Relaxed surfaces of Ag3InGa2Se6 (I-4)

Miller indices refer to the conventional cell with roughly a = 6.1 Å, c = 34.6 Å. A slab's termination, or an adsorbate's site, needn't be the most stable one. Unless it was free, the lattice is the bulk crystal's, which may come from another functional.

A (103) slab (12 Ag, 8 Ga, 4 In and 24 Se atoms), relaxed in r2SCAN+rVV10 with the first 18 atoms held:
48
Lattice="6.0273 0 0 -3.0136 19.116 0 0 0 24.3673" pbc="T T F"
Ag 0 0.944 10.425
Ag 3.014 7.42 10.48
Ag 0 13.896 10.536
Se -1.319 18.162 11.124
Se 4.616 5.46 11.252
Se 1.634 11.948 11.273
Ag 3.014 3.431 11.759
Ag 3.014 16.265 11.808
Ag 0 9.984 11.857
Se 4.457 1.376 12.511
Se 1.407 7.862 12.537
Se -1.514 14.277 12.663
Ga 0 5.995 13.136
Ga 0 18.65 13.088
Ga 3.014 12.455 13.183
Se 1.411 4.13 13.731
Se -1.634 10.583 13.816
Se 1.319 16.743 13.767
Se 4.342 4.407 7.3
Se 1.33 10.929 7.328
Se -1.524 17.349 7.412
Se 4.455 0.545 8.317
Se 1.525 7.077 8.27
Se -1.472 13.533 8.324
Ga 3.417 2.649 8.479
Ga 0.428 9.143 8.479
Ga 3.46 15.603 8.518
In 0.009 5.145 9.081
In 3.054 11.586 9.111
Ga 0.032 17.888 9.12
Se 1.448 3.002 9.7
Se 1.449 15.928 9.687
Se 4.51 9.458 9.756
In -0.089 2.125 14.538
Ga -0.066 14.873 14.542
In 2.921 8.536 14.57
Se 1.476 0.028 14.901
Se 1.397 12.931 14.941
Se 4.501 6.45 14.974
Ag 3.338 16.785 15.374
Ag 3.323 4.068 15.463
Ag 0.311 10.535 15.516
Ag 3.189 1.271 16.17
Ag 0.172 7.737 16.214
Ag 3.185 14.062 16.203
Se -0.883 15.459 16.684
Se 5.036 2.738 16.855
Se 2.029 9.196 16.883

A (103) slab (12 Ag, 8 Ga, 4 In and 24 Se atoms), relaxed in r2SCAN+rVV10 with the first 18 atoms held:
48
Lattice="6.0273 0 0 -3.0136 19.116 0 0 0 24.3087" pbc="T T F"
Se 1.411 1.279 10.506
Se 1.319 13.893 10.542
Se 4.394 7.733 10.592
In 3.014 5.638 11.25
Ga 0 11.989 11.239
In 3.014 18.341 11.228
Se -1.443 16.336 11.718
Se 4.621 3.677 11.798
Se 1.514 10.178 11.764
Ag 3.014 14.359 12.511
Ag 3.014 1.719 12.566
Ag 0 8.195 12.622
Se -1.319 12.461 13.21
Se 1.603 18.875 13.338
Se 1.634 6.247 13.359
Ag 0 16.845 13.845
Ag 0 4.283 13.943
Ag 3.014 10.564 13.894
Se -0.945 15.219 7.649
Se 5.117 2.561 7.693
Se 2.153 8.979 7.729
Ag 3.145 3.931 8.239
Ag 0.19 10.373 8.228
Ag 3.132 16.617 8.191
Ag 3.373 1.121 8.874
Ag 3.313 13.857 8.928
Ag 0.355 7.614 8.971
Se 1.279 17.769 9.344
Se 1.287 5.122 9.357
Se -1.608 11.503 9.485
Ga -0.057 3.123 9.834
Ga -0.078 15.764 9.784
Ga 2.953 9.571 9.878
Se 1.364 14.736 14.543
Se 1.321 2.102 14.561
Se 4.445 8.533 14.709
Ga 0.019 12.772 15.22
Ga 0.012 0.126 15.278
Ga 3.028 6.591 15.317
In 3.494 15.243 15.834
In 3.451 2.56 15.872
Ga 0.429 8.9 15.868
Se 1.456 11.011 15.992
Se -1.464 17.54 15.978
Se 4.51 4.865 16.061
Se 1.512 7.215 17.035
Se -1.417 13.333 17.008
Se 4.633 0.71 17.087

A (110) slab (18 Ag, 12 Ga, 6 In and 36 Se atoms), relaxed in r2SCAN+rVV10 with the first 24 atoms held:
72
Lattice="8.5238 0 0 -4.2619 16.8429 0 0 0 25.321" pbc="T T F"
Se 6.265 1.348 11.463
Se 2.134 7.06 11.462
Se -2.175 12.786 11.466
Ag 0 0 11.601
Ga 4.262 0 11.601
Ag 4.262 5.511 11.601
In 0 5.591 11.601
Ag 0 11.332 11.601
In 4.262 11.252 11.601
Se 2.258 1.348 11.738
Se 6.39 7.06 11.739
Se 2.175 12.786 11.735
Se 0.137 15.495 13.604
Ga 2.131 2.707 13.732
Ag 6.393 2.689 13.732
Se 0.135 4.057 13.687
Ga -2.131 8.421 13.732
Ag 2.131 8.421 13.732
Se -0.139 9.783 13.729
Se 4.401 9.783 13.734
Ga 2.131 14.136 13.732
Ag -2.131 14.154 13.732
Se 4.127 4.057 13.776
Se 4.125 15.495 13.859
Se 1.899 1.352 6.812
Se 6.332 7.131 6.79
Se 2.07 12.835 6.798
Se 6.504 1.442 7.455
Se 2.106 7.151 7.465
Se -2.108 12.883 7.465
Ga 0.11 0.446 7.929
Ag 4.037 0.478 7.916
In 4.397 6.059 7.926
Ag -0.243 6.011 7.984
In 0.155 11.751 7.956
Ag 4.061 11.763 7.971
Ag 2.045 2.32 9.236
Ag 6.363 8.033 9.238
Ag 2.082 13.759 9.233
Se 4.252 3.979 9.429
Se 4.27 15.419 9.393
Ga 6.329 2.733 9.468
Ga 2.08 8.45 9.469
Se 0.01 9.707 9.5
Se 4.163 9.696 9.529
Ga -2.174 14.169 9.473
Se -0.117 3.979 9.572
Se -0.094 15.407 9.665
Se 6.438 6.958 15.646
Se 2.132 12.658 15.636
Se 2.024 1.281 15.669
Ga 8.461 0.05 15.845
In -0.086 11.314 15.845
In 4.21 5.628 15.865
Se -2.301 12.675 15.947
Se 6.371 1.287 15.977
Se 1.984 6.978 15.969
Ag -0.075 5.132 16.119
Ag -0.117 16.462 16.101
Ag 4.143 10.87 16.166
Ag 1.97 3.22 17.42
Ga 6.517 3.167 17.43
Ga 2.18 8.846 17.427
Ag 6.195 8.892 17.386
Ga -2.077 14.555 17.382
Ag 1.92 14.594 17.369
Se 4.358 15.622 17.87
Se 4.412 4.156 17.988
Se 0.1 9.875 17.99
Se -0.197 4.1 18.493
Se 4.025 9.727 18.482
Se -0.249 15.408 18.479

A (105) slab (18 Ag, 12 Ga, 6 In and 36 Se atoms), relaxed in r2SCAN+rVV10 with the first 27 atoms held:
72
Lattice="6.0273 0 0 -3.0136 22.5994 0 0 0 27.6284" pbc="T T F"
Ag 3.014 2.098 11.444
Se 4.616 4.19 11.428
Se 1.443 22.524 11.692
Ga 0 20.598 11.821
Se 1.319 18.585 12.032
Se 1.514 14.687 12.347
Ga 0 16.571 12.262
Ag 0 12.558 12.715
Se 1.634 10.491 12.974
Ag 0 8.445 13.079
Se 1.407 6.223 13.241
Ga 0 4.267 13.385
Se 1.411 2.314 13.525
In 0 0.148 13.744
Se -1.443 20.684 13.749
Ag 3.014 18.576 14.055
Se -1.319 16.566 14.289
Ag 3.014 14.562 14.508
Ga 3.014 10.535 14.949
Se -1.514 12.428 14.872
Se 4.394 8.567 15.125
Se 4.621 4.341 15.344
In 3.014 6.376 15.272
Ag 3.014 2.258 15.631
Se 4.616 0.171 15.92
Ag 0 20.679 15.936
Se 1.443 18.505 16.184
Se 1.246 22.55 7.325
Se 4.221 3.925 7.388
Se 1.557 18.684 7.459
Ga 3.3 1.947 8.143
Se 1.945 14.459 8.244
Ga 0.46 20.496 8.281
Ag 0.566 16.604 8.716
Se 1.438 6.301 8.776
Se 1.433 10.147 8.762
In -0.023 4.21 9.218
Ag 0.469 12.624 9.172
Se 1.335 1.945 9.414
Ag 2.835 22.315 9.421
Ga 0.342 8.24 9.554
Ag 2.718 18.386 9.775
Se -1.345 20.461 9.813
Ga 2.946 14.596 10.342
Se -1.505 16.483 10.365
Se -1.627 12.628 10.657
In 3.04 10.482 10.786
Se 4.478 8.25 10.926
Ag 2.815 6.102 11.003
Ga -0.036 16.605 16.332
Se 1.259 14.567 16.47
Se 1.49 10.627 16.835
Ga -0.074 12.543 16.861
Se 1.574 6.554 17.443
Ag -0.31 8.723 17.445
Se 1.25 2.328 17.607
Ag -0.195 4.588 17.724
Ga 0.03 0.209 17.875
Ag 3.207 14.039 17.995
Se -1.611 20.878 17.994
Se -1.553 16.589 18.229
In 2.92 18.698 18.335
Ag 3.532 10.562 18.471
In 3.395 2.468 18.942
Ga 3.411 6.651 18.93
Se -1.013 12.615 19.001
Ag 0.428 20.702 19.569
Se 4.497 8.473 19.732
Ag 0.108 17.742 19.663
Se 4.689 0.476 19.831
Se 4.323 4.652 19.875
Se 1.972 18.975 20.694

A (106) slab (36 Ag, 24 Ga, 12 In and 72 Se atoms), relaxed in r2SCAN+rVV10 with the first 48 atoms held:
144
Lattice="6.0273 0 0 0 49.422 0 0 0 25.0382" pbc="T T F"
Se 1.571 1.755 11.308
Se 1.514 18.417 11.421
Ga 0 24.351 11.434
Ag 0 28.467 11.432
Se 1.607 34.757 11.411
Ag 0 49.05 11.421
In 0 3.811 11.49
Se 1.411 5.988 11.47
Ga 0 7.945 11.507
Se 1.407 9.906 11.542
Ga 0 20.301 11.507
Se 1.319 22.327 11.462
Se 1.443 26.281 11.481
Ag 0 32.656 11.507
In 0 36.79 11.524
Ag 0 45.012 11.507
Se 1.694 47.028 11.471
Ag 0 12.134 11.583
Ag 0 16.262 11.594
Se 1.603 30.552 11.606
Se 1.38 38.986 11.577
Ga 0 40.961 11.581
Se 1.634 14.181 11.664
Se 1.5 42.853 11.676
Se 4.584 24.261 13.362
Ag 3.014 1.551 13.486
Se 4.621 7.841 13.465
Se 4.708 20.111 13.525
Ag 3.014 22.134 13.475
In 3.014 26.317 13.544
Se 4.424 28.493 13.524
Se 4.527 40.922 13.475
Se 4.333 44.833 13.516
Ga 3.014 46.857 13.488
Se 4.457 48.786 13.535
Ag 3.014 5.74 13.561
In 3.014 9.874 13.578
Se 4.394 12.07 13.631
Ga 3.014 14.045 13.635
Ag 3.014 18.095 13.561
Ga 3.014 30.451 13.561
Se 4.42 32.412 13.596
Ag 3.014 34.64 13.637
Ag 3.014 38.768 13.648
Ga 3.014 42.806 13.561
Se 4.616 3.636 13.66
Se 4.513 15.937 13.73
Se 4.647 36.687 13.718
Se 1.605 6.16 6.764
Se 1.636 39.119 6.841
Se 1.545 22.83 6.917
Se 1.261 26.679 7.133
Se 1.85 1.948 7.201
Se 1.379 10.376 7.163
Se 1.384 43.327 7.246
Se 1.947 18.563 7.311
Se 1.87 34.941 7.277
Se 1.416 30.529 7.384
Se 1.402 14.212 7.461
Se 1.58 47.109 7.57
Ag 0.498 4.062 7.879
In 0.486 8.046 7.886
Ga 0.456 24.56 7.907
Ag 0.56 20.647 7.983
Ag 0.496 32.941 7.986
Ag 0.491 37.037 7.955
In 0.5 40.998 7.955
Ag 0.429 0.036 8.058
Ga 0.331 12.249 8.13
Ag 0.469 16.657 8.074
Ga 0.294 28.607 8.1
Ga 0.378 45.216 8.228
Ag 2.62 5.828 9.117
Ag 2.715 22.337 9.192
Ag 2.853 26.319 9.215
Ag 2.585 38.879 9.233
Ga 2.92 1.893 9.262
Ag 2.876 9.91 9.304
Ga 2.937 34.913 9.343
Se 4.409 3.84 9.443
Se 4.442 12.122 9.45
Ga 2.948 18.508 9.413
Se 4.673 24.4 9.431
Se 4.38 28.539 9.377
In 3.003 30.813 9.439
Ag 2.888 42.94 9.394
Se 4.402 45.183 9.424
Se 4.311 49.268 9.439
In 3.033 14.374 9.486
Se 4.398 16.52 9.55
Se 4.408 32.934 9.454
Se 4.394 36.883 9.503
Ga 3.047 47.263 9.479
Se 4.584 7.902 9.565
Se 4.52 20.389 9.614
Se 4.601 40.929 9.633
Se 1.595 46.742 15.441
Se 1.377 1.52 15.543
Se 1.243 5.589 15.531
Se 1.509 13.971 15.535
Se 1.315 17.896 15.542
Ga 0.021 19.882 15.532
Se 1.275 22.009 15.473
Se 1.587 30.325 15.513
Ga 0.01 3.451 15.611
Se 1.335 34.547 15.646
Se 1.696 42.742 15.577
Ga 5.955 15.852 15.726
Ag 5.842 24.243 15.718
Se 1.587 26.255 15.713
Ga 0.008 36.503 15.678
Se 1.341 38.589 15.692
In 5.926 48.743 15.728
Se 1.576 9.834 15.754
Ag 5.733 28.427 15.849
In 5.906 32.326 15.774
Ag 5.875 40.836 15.769
Ag 5.76 44.841 15.763
Ag 5.841 7.834 15.855
Ag 5.756 12 15.941
In 3.407 22.058 16.82
In 3.384 5.596 16.876
Ga 3.345 38.539 16.89
Ag 3.446 17.668 16.953
Ag 3.435 1.206 17.062
Ag 3.58 13.707 17.15
Ag 3.435 34.251 17.108
Ga 3.52 42.595 17.079
Ag 3.64 46.511 17.115
Ga 3.423 9.774 17.236
Ga 3.453 26.216 17.173
Ag 3.615 30.166 17.192
Se 4.68 19.984 17.499
Se 4.676 3.537 17.588
Se 4.555 36.656 17.581
Se 4.938 15.802 17.817
Se 4.38 24.15 17.915
Se 4.294 40.473 17.862
Se 4.319 7.697 17.995
Se 4.778 32.313 18.024
Se 4.775 48.677 17.963
Se 4.575 27.946 18.13
Se 4.654 44.304 18.06
Se 4.523 11.517 18.189
